Relaxed crystal structures

CaAlF5 (Cmcm), relaxed in r2SCAN:
{"group": "Cmcm", "cell": {"a": 3.572, "b": 15.013, "c": 6.6}, "sites": [["Ca", "4c", 0, 0.1055, 0.25], ["Al", "4c", 0, 0.3673, 0.25], ["F", "4c", 0, 0.2509, 0.25], ["F", "4c", 0, 0.489, 0.25], ["F", "4c", 0, 0.8737, 0.25], ["F", "8f", 0, 0.3703, 0.5253]]}

Li2CaC4 (Pnma), relaxed in r2SCAN:
{"group": "Pnma", "cell": {"a": 9.274, "b": 3.6, "c": 10.946}, "sites": [["Ca", "4c", 0.2603, 0.75, 0.33], ["Li", "4c", 0.046, 0.25, 0.1115], ["Li", "4c", 0.401, 0.75, 0.063], ["C", "4c", 0.4372, 0.25, 0.2062], ["C", "4c", 0.5388, 0.25, 0.131], ["C", "4c", 0.177, 0.75, 0.1108], ["C", "4c", 0.1502, 0.75, 0.9991]]}

SrCa2C3O (Pnma), relaxed in r2SCAN:
{"group": "Pnma", "cell": {"a": 15.199, "b": 5.312, "c": 5.422}, "sites": [["Sr", "4c", 0.4043, 0.25, 0.8528], ["Ca", "4c", 0.0995, 0.25, 0.8574], ["Ca", "4c", 0.251, 0.25, 0.3805], ["C", "4c", 0.0035, 0.25, 0.2469], ["C", "4c", 0.082, 0.25, 0.3561], ["C", "4c", 0.424, 0.25, 0.3575], ["O", "4c", 0.2459, 0.25, 0.8264]]}

CaAl2SiC3 (Pnma), relaxed in r2SCAN:
{"group": "Pnma", "cell": {"a": 17.969, "b": 3.318, "c": 5.733}, "sites": [["Ca", "4c", -0.0072, 0.25, 0.2526], ["Al", "4c", 0.1313, 0.25, 0.5406], ["Al", "4c", 0.3684, 0.25, 0.5924], ["Si", "4c", 0.2242, 0.25, 0.8946], ["C", "4c", 0.1176, 0.25, 0.8992], ["C", "4c", 0.4117, 0.25, 0.901], ["C", "4c", 0.2489, 0.25, 0.5599]]}

Ca2(BO3)F (Pnma), relaxed in r2SCAN:
{"group": "Pnma", "cell": {"a": 10.358, "b": 3.564, "c": 9.707}, "sites": [["Ca", "4c", 0.1305, 0.25, 0.5877], ["Ca", "4c", 0.0823, 0.25, 0.1735], ["B", "4c", 0.1991, 0.25, 0.8698], ["O", "4c", 0.0672, 0.25, 0.843], ["O", "4c", 0.2843, 0.25, 0.7597], ["O", "4c", 0.2427, 0.25, 0.004], ["F", "4c", 0.0065, 0.25, 0.3914]]}

CaMg(BO3)F (Pnma), relaxed in r2SCAN:
{"group": "Pnma", "cell": {"a": 9.825, "b": 3.35, "c": 9.495}, "sites": [["Ca", "4c", 0.1421, 0.25, 0.5895], ["Mg", "4c", 0.0857, 0.25, 0.198], ["B", "4c", 0.1766, 0.25, 0.8807], ["O", "4c", 0.0441, 0.25, 0.8321], ["O", "4c", 0.282, 0.25, 0.7824], ["O", "4c", 0.2063, 0.25, 0.0232], ["F", "4c", 0.0092, 0.25, 0.3915]]}
